Relaxed structures from a DFT study of Ti on Si's site in Si2N2O (Cmc21)

They can include metastable forms and reference structures, such as a clean host or a free molecule. Learned potentials proposed many of the starting structures, and made any amorphous part.

A periodic cell (N64O32Si63Ti), relaxed in HSE06:
160
Lattice="-4.4433 -8.2584 -9.7141 4.4433 8.2584 -9.7141 13.33 2.7528 0" pbc="T T T"
N 1.803 -0.585 -17.817
N 11.432 2.082 -17.762
N 6.407 2.059 -17.747
O 8.934 1.228 -17.223
O 13.285 4.029 -17.17
Si 7.374 0.845 -16.997
Si 10.495 0.845 -17.005
Si 1.516 0.889 -17.001
Si 11.732 3.603 -16.993
N 1.963 0.67 -15.34
N 6.961 0.681 -15.332
N 10.86 0.678 -15.334
N 2.499 3.43 -15.33
N 6.392 3.43 -15.326
N 11.341 3.431 -15.328
N 2.471 -2.084 -15.201
O -0.013 -1.109 -14.801
O 8.907 -1.135 -14.797
O 4.451 1.596 -14.809
O 8.873 4.373 -14.804
Si 7.336 -0.823 -14.564
Si 10.479 -0.822 -14.572
Si 2.878 1.92 -14.574
Si 6.026 1.917 -14.577
Si 11.742 1.938 -14.566
Si 7.301 4.683 -14.569
Si 10.444 4.683 -14.564
Si 1.552 -0.811 -14.532
N 2.517 -3.463 -12.853
N 6.383 -3.427 -12.905
N 1.93 -0.673 -12.866
N 6.935 -0.68 -12.899
N 10.854 -0.669 -12.901
N 2.49 2.071 -12.902
N 6.402 2.068 -12.906
N 11.372 2.082 -12.895
N 6.931 4.832 -12.896
N 10.827 4.831 -12.893
N 15.288 7.58 -12.9
O 0.007 -4.363 -12.384
O 4.434 -1.596 -12.38
O 8.889 1.138 -12.383
O 4.449 3.889 -12.402
O 13.322 3.914 -12.374
O 8.884 6.657 -12.364
Si 6.019 3.573 -12.153
Si -1.567 -4.672 -12.146
Si 1.572 -4.694 -12.122
Si 2.864 -1.927 -12.132
Si 6.007 -1.921 -12.146
Si 1.564 0.841 -12.126
Si 7.316 0.825 -12.141
Si 10.462 0.831 -12.141
Si 2.879 3.579 -12.149
Si 11.749 3.588 -12.138
Si 7.308 6.341 -12.14
Si 10.458 6.338 -12.132
N -1.94 -4.818 -10.475
N 1.934 -4.835 -10.45
N 6.924 -4.81 -10.479
N 2.484 -2.071 -10.461
N 6.386 -2.069 -10.474
N 1.943 0.693 -10.458
N 6.943 0.675 -10.469
N 10.834 0.683 -10.469
N 2.524 3.441 -10.472
N 6.399 3.418 -10.486
N 11.371 3.436 -10.469
N 6.921 6.195 -10.465
N 10.854 6.196 -10.463
N 11.394 8.938 -10.466
N 15.269 8.952 -10.473
O 4.417 7.122 -10.06
O 4.427 -3.896 -9.975
O 8.891 -1.152 -9.953
O -0.005 -1.136 -9.952
O 4.447 1.596 -9.957
O 8.889 4.386 -9.958
O 13.365 7.099 -10.024
O -0.001 -6.666 -9.935
Si 5.972 7.461 -9.766
Si -1.576 -6.33 -9.72
Si 1.573 -6.347 -9.701
Si 2.858 -3.582 -9.712
Si 5.996 -3.574 -9.722
Si 1.567 -0.821 -9.711
Si 7.317 -0.835 -9.714
Si 10.463 -0.827 -9.715
Si 2.879 1.929 -9.713
Si 6.019 1.915 -9.714
Si 11.751 1.929 -9.714
Si 7.306 4.67 -9.732
Si 10.465 4.69 -9.711
Si 11.808 7.432 -9.728
Si 14.923 7.436 -9.728
Si 16.194 10.2 -9.734
N -1.964 -6.166 -8.05
N 6.933 4.757 -8.068
N 15.284 7.588 -8.051
N 2.497 -3.436 -8.038
N 6.347 -3.437 -8.045
N 1.948 -0.679 -8.041
N 6.942 -0.697 -8.041
N 10.843 -0.673 -8.044
N 6.375 2.039 -8.035
N 2.496 2.078 -8.043
N 11.376 2.073 -8.042
N 10.873 4.828 -8.047
N 11.549 7.577 -8.038
O 9.07 6.784 -7.605
O 0.007 -4.37 -7.529
O 4.435 -1.589 -7.515
O 8.883 1.14 -7.523
O 4.447 3.894 -7.517
O 13.338 3.893 -7.519
Si -1.568 -4.67 -7.288
Si 1.58 -4.686 -7.285
Si 2.865 -1.925 -7.285
Si 6.004 -1.926 -7.284
Si 1.58 0.829 -7.287
Si 7.312 0.81 -7.282
Si 10.457 0.828 -7.285
Si 6.014 3.548 -7.278
Si 2.872 3.586 -7.29
Si 11.767 3.572 -7.285
Ti 7.357 6.409 -7.28
Si 10.595 6.355 -7.301
N 2.48 -2.073 -5.616
N 6.391 -2.076 -5.613
N 1.954 0.682 -5.616
N 6.939 0.669 -5.608
N 10.836 0.677 -5.614
N 2.5 3.436 -5.62
N 6.402 3.417 -5.602
N 11.375 3.429 -5.617
N 10.888 6.181 -5.619
O 8.89 -1.155 -5.089
O -0.004 -1.139 -5.097
O 4.446 1.601 -5.097
O 8.889 4.382 -5.107
Si 1.569 -0.824 -4.861
Si 7.316 -0.837 -4.853
Si 10.462 -0.832 -4.856
Si 2.875 1.929 -4.865
Si 11.752 1.925 -4.857
Si 10.467 4.684 -4.866
Si 6.018 1.912 -4.849
Si 7.315 4.652 -4.813
N 1.95 -0.673 -3.192
N 6.936 -0.684 -3.182
N 2.49 2.087 -3.2
N 6.388 2.062 -3.175
N 11.373 2.078 -3.188
O 8.885 1.142 -2.68
O 13.321 3.907 -2.689
Si 1.567 0.844 -2.454
Si 7.316 0.822 -2.427
Si 10.457 0.829 -2.433
Si 11.75 3.589 -2.437
N 1.947 0.703 -0.791

A periodic cell (N64O32Si63Ti, charge -1, net moment 1 μB), relaxed in HSE06:
160
Lattice="-4.4433 -8.2584 -9.7141 4.4433 8.2584 -9.7141 13.33 2.7528 0" pbc="T T T"
N 6.41 2.076 -17.758
N 11.374 2.08 -17.756
N 1.935 -0.676 -17.747
O 8.9 1.129 -17.271
O 13.326 3.903 -17.21
Si 1.57 0.832 -16.981
Si 7.33 0.823 -17.011
Si 10.47 0.815 -17.011
Si 11.748 3.586 -16.983
N 10.849 0.653 -15.353
N 2.477 -2.065 -15.32
N 1.981 0.695 -15.315
N 6.986 0.693 -15.33
N 2.516 3.427 -15.32
N 11.351 3.443 -15.317
N 6.377 3.455 -15.329
O 8.849 4.379 -15.001
O 4.501 1.585 -14.93
O 8.89 -1.166 -14.819
O -0.001 -1.099 -14.843
Si 1.566 -0.805 -14.562
Si 7.325 -0.823 -14.573
Si 10.462 -0.838 -14.567
Si 2.953 1.923 -14.586
Si 6.048 1.934 -14.592
Si 11.738 1.914 -14.565
Si 7.318 4.701 -14.603
Si 10.394 4.719 -14.621
N 10.581 4.944 -12.98
N 2.477 -3.426 -12.898
N 6.388 -3.433 -12.902
N 1.975 -0.663 -12.898
N 6.928 -0.673 -12.906
N 10.797 -0.735 -12.886
N 11.373 1.964 -12.933
N 2.781 2.059 -12.888
N 6.396 2.087 -12.912
N 7.024 4.841 -12.91
N 15.31 7.554 -12.889
O -0.01 -4.378 -12.379
O 4.444 -1.615 -12.383
O 8.883 1.122 -12.365
O 13.625 4.225 -12.445
O 4.522 4.03 -12.345
O 8.824 6.866 -12.27
Si 1.739 0.889 -12.158
Ti 11.879 3.716 -12.184
Si -1.585 -4.7 -12.139
Si 1.566 -4.677 -12.142
Si 2.869 -1.922 -12.143
Si 6.017 -1.924 -12.149
Si 7.314 0.832 -12.149
Si 10.468 0.804 -12.139
Si 2.969 3.598 -12.14
Si 6.077 3.61 -12.149
Si 7.295 6.369 -12.132
Si 10.376 6.386 -12.149
N -1.951 -4.844 -10.463
N 1.947 -4.827 -10.471
N 6.918 -4.829 -10.478
N 2.497 -2.075 -10.474
N 6.394 -2.072 -10.478
N 2.032 0.667 -10.473
N 6.938 0.679 -10.48
N 10.846 0.66 -10.455
N 2.531 3.431 -10.477
N 6.444 3.43 -10.478
N 6.887 6.178 -10.469
N 10.842 6.186 -10.484
N 11.393 8.941 -10.473
N 15.284 8.932 -10.473
N 11.404 3.426 -10.295
O 4.438 -3.897 -9.951
O 0.013 -1.156 -9.95
O 8.888 -1.16 -9.95
O 0.005 -6.661 -9.939
O 4.477 1.634 -9.926
O 8.889 4.413 -9.939
O 4.427 7.131 -9.946
O 13.34 7.107 -9.947
Si -1.571 -6.346 -9.709
Si 1.58 -6.338 -9.714
Si 2.864 -3.578 -9.716
Si 6.012 -3.579 -9.72
Si 1.579 -0.82 -9.726
Si 7.318 -0.826 -9.727
Si 10.462 -0.837 -9.708
Si 2.901 1.928 -9.702
Si 6.051 1.936 -9.714
Si 11.762 1.917 -9.681
Si 7.322 4.693 -9.707
Si 10.477 4.675 -9.694
Si 5.999 7.432 -9.704
Si 11.76 7.42 -9.724
Si 14.917 7.416 -9.725
Si 16.185 10.189 -9.712
N 6.399 -3.426 -8.055
N 6.93 -0.662 -8.064
N 15.299 7.57 -8.056
N -1.951 -6.196 -8.038
N 2.481 -3.425 -8.047
N 1.942 -0.67 -8.047
N 10.826 -0.704 -8.029
N 11.423 2.023 -7.982
N 2.494 2.073 -8.039
N 6.425 2.087 -8.043
N 6.935 4.838 -8.035
N 10.805 4.835 -8.001
N 11.376 7.578 -8.047
O 4.434 -1.601 -7.557
O -0.002 -4.372 -7.541
O 8.9 1.133 -7.525
O 4.451 3.886 -7.523
O 13.319 3.915 -7.51
O 8.874 6.683 -7.504
Si -1.572 -4.69 -7.284
Si 1.571 -4.676 -7.291
Si 2.862 -1.913 -7.297
Si 6.012 -1.909 -7.318
Si 1.56 0.834 -7.288
Si 7.327 0.83 -7.289
Si 10.468 0.805 -7.265
Si 2.877 3.577 -7.282
Si 6.027 3.585 -7.283
Si 11.743 3.574 -7.288
Si 7.305 6.345 -7.274
Si 10.447 6.344 -7.274
N 6.394 -2.046 -5.665
N 2.475 -2.05 -5.625
N 1.943 0.684 -5.615
N 6.952 0.687 -5.618
N 10.818 0.662 -5.588
N 2.501 3.424 -5.611
N 6.393 3.437 -5.611
N 11.362 3.434 -5.608
N 10.825 6.204 -5.601
O 8.887 -1.163 -5.07
O -0.022 -1.14 -5.124
O 4.451 1.6 -5.093
O 8.876 4.377 -5.089
Si 1.545 -0.82 -4.866
Si 7.307 -0.833 -4.859
Si 2.875 1.915 -4.856
Si 6.026 1.924 -4.858
Si 11.738 1.924 -4.862
Si 7.302 4.689 -4.854
Si 10.452 4.687 -4.86
Si 10.462 -0.852 -4.84
N 1.883 -0.692 -3.187
N 6.911 -0.658 -3.196
N 2.502 2.045 -3.182
N 6.408 2.084 -3.187
N 11.382 2.066 -3.184
O 8.899 1.121 -2.677
O 13.318 3.92 -2.653
Si 1.557 0.822 -2.426
Si 7.319 0.828 -2.435
Si 10.472 0.809 -2.431
Si 11.747 3.579 -2.432
N 1.948 0.672 -0.756

A periodic cell (N64O32Si63Ti), relaxed in DD-r2SCAN (31.1% exact exchange):
160
Lattice="-4.4162 -8.2106 -9.6588 4.4162 8.2106 -9.6588 13.2486 2.7369 0" pbc="T T T"
N 1.779 -0.586 -17.712
N 11.369 2.066 -17.658
N 6.364 2.042 -17.643
O 8.881 1.224 -17.126
O 13.202 4.011 -17.071
Si 7.332 0.839 -16.899
Si 10.431 0.839 -16.907
Si 1.503 0.884 -16.902
Si 11.66 3.582 -16.895
N 1.946 0.666 -15.25
N 6.924 0.677 -15.241
N 10.789 0.674 -15.244
N 2.488 3.409 -15.239
N 6.348 3.41 -15.236
N 11.275 3.41 -15.237
N 2.46 -2.073 -15.112
O -0.014 -1.105 -14.718
O 8.852 -1.133 -14.714
O 4.424 1.582 -14.726
O 8.818 4.343 -14.721
Si 7.291 -0.821 -14.48
Si 10.414 -0.82 -14.487
Si 2.862 1.906 -14.489
Si 5.988 1.903 -14.493
Si 11.67 1.924 -14.482
Si 7.256 4.653 -14.484
Si 10.378 4.653 -14.479
Si 1.541 -0.809 -14.448
N 2.505 -3.447 -12.777
N 6.339 -3.411 -12.829
N 1.912 -0.673 -12.789
N 6.897 -0.68 -12.823
N 10.782 -0.67 -12.825
N 2.48 2.055 -12.825
N 6.358 2.052 -12.83
N 11.307 2.066 -12.819
N 6.894 4.8 -12.819
N 10.754 4.799 -12.816
N 15.189 7.532 -12.823
O 0.006 -4.339 -12.315
O 4.406 -1.588 -12.311
O 8.834 1.131 -12.314
O 4.422 3.866 -12.334
O 13.24 3.891 -12.306
O 8.829 6.619 -12.293
Si 1.561 -4.669 -12.051
Si -1.557 -4.647 -12.075
Si 2.846 -1.918 -12.061
Si 5.969 -1.911 -12.075
Si 1.553 0.834 -12.056
Si 7.272 0.819 -12.07
Si 10.397 0.825 -12.07
Si 2.862 3.557 -12.078
Si 5.981 3.551 -12.082
Si 11.678 3.566 -12.067
Si 7.264 6.303 -12.068
Si 10.393 6.3 -12.061
N -1.923 -4.791 -10.412
N 1.916 -4.807 -10.388
N 6.885 -4.782 -10.416
N 2.472 -2.059 -10.398
N 6.341 -2.057 -10.411
N 1.925 0.689 -10.396
N 6.905 0.67 -10.407
N 10.762 0.678 -10.407
N 2.514 3.421 -10.409
N 6.353 3.398 -10.422
N 11.307 3.416 -10.406
N 6.883 6.159 -10.401
N 10.783 6.16 -10.4
N 11.329 8.886 -10.404
N 15.17 8.9 -10.41
O 4.389 7.077 -10.009
O 13.284 7.053 -9.971
O -0.002 -6.632 -9.88
O 4.399 -3.878 -9.92
O 8.836 -1.15 -9.898
O -0.006 -1.134 -9.897
O 4.419 1.581 -9.902
O 8.835 4.357 -9.908
Si -1.566 -6.297 -9.663
Si 2.841 -3.564 -9.655
Si 5.957 -3.556 -9.665
Si 1.556 -0.819 -9.654
Si 7.272 -0.834 -9.657
Si 10.398 -0.826 -9.658
Si 2.862 1.915 -9.656
Si 5.98 1.9 -9.657
Si 11.679 1.915 -9.657
Si 7.263 4.639 -9.675
Si 10.399 4.66 -9.655
Si 5.932 7.415 -9.709
Si 11.738 7.386 -9.671
Si 14.831 7.39 -9.671
Si 16.095 10.138 -9.678
Si 1.563 -6.314 -9.644
N -1.948 -6.135 -8.001
N 2.486 -3.421 -7.989
N 6.301 -3.422 -7.996
N 1.929 -0.68 -7.992
N 6.904 -0.697 -7.992
N 10.771 -0.674 -7.995
N 6.331 2.023 -7.986
N 2.485 2.062 -7.994
N 11.31 2.057 -7.993
N 6.9 4.723 -8.018
N 10.798 4.796 -7.998
N 11.489 7.528 -7.989
N 15.185 7.54 -8.002
O 9.018 6.757 -7.57
O 0.007 -4.346 -7.489
O 4.407 -1.58 -7.473
O 8.828 1.132 -7.482
O 4.42 3.871 -7.477
O 13.255 3.871 -7.479
Si 10.529 6.319 -7.259
Si 1.569 -4.661 -7.242
Si -1.558 -4.645 -7.246
Si 2.847 -1.915 -7.241
Si 5.965 -1.916 -7.241
Si 1.568 0.823 -7.244
Si 7.267 0.803 -7.239
Si 10.392 0.822 -7.242
Si 5.977 3.526 -7.234
Si 2.855 3.564 -7.247
Si 11.694 3.551 -7.243
Ti 7.315 6.373 -7.239
N 2.469 -2.061 -5.58
N 6.346 -2.065 -5.578
N 1.936 0.678 -5.581
N 6.901 0.664 -5.573
N 10.764 0.673 -5.579
N 2.489 3.416 -5.585
N 6.357 3.397 -5.567
N 11.31 3.409 -5.582
N 10.814 6.146 -5.585
O 8.835 -1.153 -5.062
O -0.005 -1.137 -5.069
O 4.418 1.587 -5.069
O 8.834 4.352 -5.079
Si 1.558 -0.822 -4.831
Si 7.272 -0.836 -4.824
Si 10.397 -0.83 -4.827
Si 2.857 1.915 -4.836
Si 5.979 1.897 -4.819
Si 11.68 1.911 -4.828
Si 7.27 4.622 -4.785
Si 10.401 4.655 -4.838
N 1.932 -0.673 -3.17
N 6.898 -0.685 -3.161
N 6.343 2.045 -3.154
N 2.479 2.071 -3.178
N 11.307 2.062 -3.167
O 8.83 1.134 -2.667
O 13.239 3.883 -2.675
Si 1.556 0.838 -2.438
Si 7.271 0.816 -2.412
Si 10.392 0.823 -2.418
Si 11.678 3.567 -2.422
N 1.93 0.698 -0.783

A periodic cell (N64O32Si63Ti, charge -1, net moment 1 μB), relaxed in DD-r2SCAN (31.1% exact exchange):
160
Lattice="-4.4162 -8.2106 -9.6588 4.4162 8.2106 -9.6588 13.2486 2.7369 0" pbc="T T T"
N 6.365 2.061 -17.652
N 1.915 -0.676 -17.641
N 11.308 2.065 -17.649
O 8.844 1.122 -17.175
O 13.243 3.882 -17.109
Si 1.558 0.826 -16.881
Si 7.285 0.817 -16.912
Si 10.404 0.808 -16.912
Si 11.675 3.565 -16.882
N 10.775 0.648 -15.261
N 2.465 -2.052 -15.229
N 1.965 0.691 -15.223
N 6.95 0.689 -15.239
N 2.506 3.407 -15.229
N 6.331 3.435 -15.238
N 11.285 3.424 -15.223
O 8.792 4.349 -14.923
O -0.002 -1.095 -14.764
O 4.475 1.571 -14.849
O 8.833 -1.166 -14.736
Si 1.554 -0.802 -14.477
Si 7.28 -0.821 -14.487
Si 10.395 -0.837 -14.481
Si 2.939 1.908 -14.501
Si 6.01 1.92 -14.507
Si 11.666 1.899 -14.48
Si 7.272 4.672 -14.518
Si 10.324 4.689 -14.534
N 11.315 1.943 -12.856
N 10.496 4.912 -12.901
N 2.465 -3.409 -12.82
N 6.341 -3.417 -12.824
N 1.954 -0.662 -12.82
N 6.89 -0.673 -12.828
N 10.723 -0.736 -12.808
N 2.778 2.042 -12.81
N 6.352 2.072 -12.835
N 6.988 4.811 -12.833
N 15.212 7.505 -12.812
O 13.552 4.216 -12.381
O -0.012 -4.353 -12.311
O 4.414 -1.604 -12.314
O 8.83 1.117 -12.298
O 4.496 4.011 -12.274
O 8.766 6.834 -12.197
Si -1.576 -4.675 -12.067
Si 1.554 -4.651 -12.07
Si 2.85 -1.912 -12.072
Si 5.977 -1.913 -12.078
Si 7.27 0.826 -12.078
Si 10.403 0.798 -12.067
Si 1.732 0.885 -12.087
Si 2.954 3.576 -12.068
Si 6.041 3.588 -12.077
Ti 11.813 3.699 -12.117
Si 7.249 6.332 -12.059
Si 10.306 6.35 -12.077
N -1.935 -4.816 -10.399
N 1.928 -4.799 -10.407
N 6.878 -4.801 -10.414
N 2.484 -2.063 -10.41
N 6.347 -2.06 -10.415
N 2.014 0.664 -10.41
N 6.901 0.675 -10.417
N 10.773 0.656 -10.391
N 2.521 3.411 -10.414
N 6.399 3.409 -10.415
N 6.847 6.142 -10.405
N 10.771 6.149 -10.421
N 11.327 8.888 -10.409
N 15.184 8.88 -10.409
N 11.336 3.407 -10.231
O 0.004 -6.628 -9.883
O 4.409 -3.878 -9.895
O 0.011 -1.152 -9.895
O 8.832 -1.159 -9.894
O 4.449 1.619 -9.869
O 8.832 4.385 -9.882
O 4.397 7.086 -9.89
O 13.258 7.06 -9.891
Si -1.562 -6.313 -9.651
Si 1.568 -6.305 -9.656
Si 2.845 -3.56 -9.658
Si 5.972 -3.56 -9.661
Si 1.567 -0.818 -9.669
Si 7.273 -0.824 -9.669
Si 10.396 -0.835 -9.65
Si 6.013 1.922 -9.657
Si 11.689 7.373 -9.666
Si 14.824 7.37 -9.668
Si 16.084 10.127 -9.654
Si 2.884 1.914 -9.644
Si 11.689 1.903 -9.623
Si 10.409 4.646 -9.635
Si 7.275 4.664 -9.649
Si 5.959 7.386 -9.645
N -1.936 -6.165 -7.988
N 2.469 -3.408 -7.997
N 6.353 -3.41 -8.005
N 1.924 -0.669 -7.998
N 6.892 -0.663 -8.014
N 10.754 -0.704 -7.979
N 2.482 2.057 -7.989
N 6.38 2.071 -7.993
N 6.895 4.806 -7.984
N 10.732 4.803 -7.95
N 11.31 7.53 -7.997
N 15.199 7.522 -8.006
N 11.356 2.008 -7.932
O -0.004 -4.348 -7.5
O 4.405 -1.592 -7.514
O 8.845 1.126 -7.484
O 4.423 3.862 -7.481
O 13.236 3.893 -7.467
O 8.818 6.644 -7.463
Si 2.843 -1.903 -7.253
Si 5.973 -1.9 -7.273
Si -1.563 -4.664 -7.24
Si 1.559 -4.65 -7.247
Si 1.548 0.828 -7.244
Si 7.282 0.824 -7.245
Si 10.402 0.798 -7.221
Si 2.859 3.555 -7.237
Si 5.988 3.563 -7.239
Si 11.67 3.552 -7.244
Si 7.259 6.307 -7.23
Si 10.38 6.306 -7.23
N 2.463 -2.038 -5.589
N 6.348 -2.035 -5.628
N 1.924 0.68 -5.579
N 6.914 0.682 -5.582
N 10.745 0.658 -5.552
N 2.49 3.403 -5.574
N 6.347 3.416 -5.574
N 11.296 3.414 -5.572
N 10.752 6.168 -5.565
O -0.024 -1.138 -5.097
O 4.423 1.585 -5.065
O 8.819 4.347 -5.061
O 8.831 -1.162 -5.042
Si 10.397 -0.851 -4.809
Si 1.532 -0.818 -4.836
Si 7.262 -0.831 -4.829
Si 2.857 1.901 -4.825
Si 5.987 1.909 -4.827
Si 11.665 1.909 -4.832
Si 7.256 4.659 -4.824
Si 10.385 4.657 -4.83
N 1.862 -0.692 -3.165
N 6.871 -0.66 -3.174
N 2.49 2.028 -3.16
N 6.363 2.067 -3.165
N 11.316 2.05 -3.162
O 8.843 1.112 -2.663
O 13.234 3.898 -2.638
Si 1.544 0.816 -2.41
Si 7.274 0.821 -2.419
Si 10.406 0.802 -2.415
Si 11.674 3.557 -2.415
N 1.929 0.668 -0.747

A periodic cell (N64O32Si63Ti), relaxed in r2SCAN:
160
Lattice="-4.4423 -8.2515 -9.7119 4.4423 8.2515 -9.7119 13.327 2.7505 0" pbc="T T T"
N 1.775 -0.59 -17.808
N 11.445 2.075 -17.752
N 6.394 2.05 -17.737
O 8.933 1.248 -17.229
O 13.28 4.051 -17.171
Si 7.378 0.845 -16.99
Si 10.49 0.845 -16.999
Si 1.509 0.889 -16.994
Si 11.732 3.602 -16.986
N 1.951 0.67 -15.331
N 6.973 0.682 -15.322
N 10.844 0.679 -15.324
N 2.51 3.428 -15.32
N 6.378 3.429 -15.316
N 11.351 3.429 -15.317
N 2.484 -2.081 -15.185
O 8.904 -1.158 -14.803
O -0.013 -1.13 -14.808
O 4.451 1.573 -14.815
O 8.87 4.346 -14.811
Si 7.336 -0.827 -14.558
Si 10.474 -0.826 -14.566
Si 2.881 1.913 -14.568
Si 6.022 1.911 -14.571
Si 11.742 1.931 -14.56
Si 7.302 4.674 -14.563
Si 10.438 4.674 -14.557
Si 1.548 -0.816 -14.526
N 6.37 -3.429 -12.897
N 1.915 -0.679 -12.856
N 6.945 -0.685 -12.89
N 10.838 -0.675 -12.892
N 2.502 2.063 -12.893
N 6.388 2.061 -12.897
N 11.382 2.074 -12.886
N 6.942 4.822 -12.887
N 10.81 4.82 -12.884
N 15.271 7.568 -12.891
N 2.529 -3.467 -12.843
O 0.006 -4.342 -12.392
O 4.432 -1.578 -12.388
O 8.886 1.155 -12.391
O 4.448 3.903 -12.411
O 13.319 3.929 -12.382
O 8.882 6.669 -12.369
Si -1.564 -4.668 -12.141
Si 1.568 -4.691 -12.116
Si 2.865 -1.926 -12.126
Si 6.002 -1.918 -12.14
Si 1.56 0.84 -12.121
Si 7.317 0.825 -12.135
Si 10.456 0.83 -12.135
Si 2.881 3.577 -12.144
Si 6.015 3.571 -12.147
Si 11.749 3.586 -12.132
Si 7.309 6.336 -12.134
Si 10.453 6.333 -12.126
N -1.927 -4.813 -10.466
N 6.934 -4.804 -10.47
N 2.495 -2.067 -10.452
N 6.37 -2.065 -10.465
N 6.954 0.676 -10.46
N 10.818 0.684 -10.461
N 2.537 3.44 -10.463
N 6.383 3.417 -10.476
N 11.381 3.435 -10.46
N 6.93 6.192 -10.456
N 10.84 6.192 -10.454
N 11.404 8.932 -10.457
N 15.251 8.947 -10.464
N 1.92 -4.83 -10.441
N 1.929 0.694 -10.449
O 4.414 7.093 -10.074
O 4.425 -3.915 -9.983
O -0.006 -1.157 -9.96
O 8.888 -1.174 -9.961
O 4.445 1.572 -9.966
O 8.887 4.362 -9.97
O 13.363 7.07 -10.034
O -0.002 -6.683 -9.943
Si 5.964 7.45 -9.762
Si -1.573 -6.33 -9.715
Si 1.57 -6.348 -9.696
Si 2.859 -3.584 -9.707
Si 5.99 -3.576 -9.717
Si 1.564 -0.825 -9.706
Si 7.317 -0.839 -9.709
Si 10.458 -0.832 -9.71
Si 2.881 1.923 -9.708
Si 6.014 1.909 -9.709
Si 11.751 1.923 -9.709
Si 7.307 4.662 -9.726
Si 10.459 4.682 -9.706
Si 11.81 7.421 -9.723
Si 14.917 7.425 -9.723
Si 16.193 10.187 -9.73
N 6.947 4.743 -8.059
N -1.952 -6.169 -8.042
N 2.509 -3.44 -8.029
N 6.33 -3.441 -8.037
N 1.933 -0.685 -8.033
N 6.953 -0.703 -8.033
N 10.827 -0.68 -8.036
N 6.359 2.03 -8.026
N 2.508 2.071 -8.035
N 11.385 2.065 -8.034
N 10.854 4.819 -8.038
N 11.566 7.563 -8.029
N 15.268 7.576 -8.043
O 9.072 6.81 -7.624
O 0.007 -4.351 -7.539
O 4.433 -1.57 -7.523
O 8.88 1.155 -7.532
O 4.447 3.909 -7.526
O 13.333 3.909 -7.53
Si -1.565 -4.667 -7.285
Si 1.577 -4.683 -7.28
Si 2.866 -1.923 -7.28
Si 5.999 -1.924 -7.28
Si 1.576 0.829 -7.283
Si 7.312 0.809 -7.277
Si 10.451 0.828 -7.281
Si 6.01 3.545 -7.272
Si 2.874 3.583 -7.286
Si 11.766 3.571 -7.281
Ti 7.359 6.409 -7.276
Si 10.588 6.353 -7.298
N 2.492 -2.07 -5.608
N 6.376 -2.073 -5.606
N 1.94 0.684 -5.609
N 6.949 0.67 -5.601
N 10.82 0.678 -5.606
N 2.512 3.435 -5.613
N 6.388 3.416 -5.594
N 11.386 3.429 -5.61
N 10.869 6.18 -5.612
O -0.005 -1.161 -5.106
O 8.887 -1.176 -5.098
O 4.444 1.577 -5.107
O 8.887 4.354 -5.115
Si 1.565 -0.828 -4.857
Si 10.457 -0.836 -4.853
Si 2.876 1.923 -4.862
Si 11.752 1.919 -4.854
Si 10.462 4.676 -4.863
Si 7.316 -0.842 -4.849
Si 6.013 1.905 -4.844
Si 7.316 4.642 -4.809
N 1.937 -0.678 -3.185
N 6.947 -0.69 -3.175
N 2.502 2.079 -3.193
N 6.372 2.052 -3.168
N 11.381 2.071 -3.181
O 8.882 1.158 -2.691
O 13.318 3.92 -2.699
Si 1.564 0.844 -2.451
Si 7.316 0.821 -2.424
Si 10.451 0.829 -2.43
Si 11.749 3.586 -2.434
N 1.933 0.703 -0.785
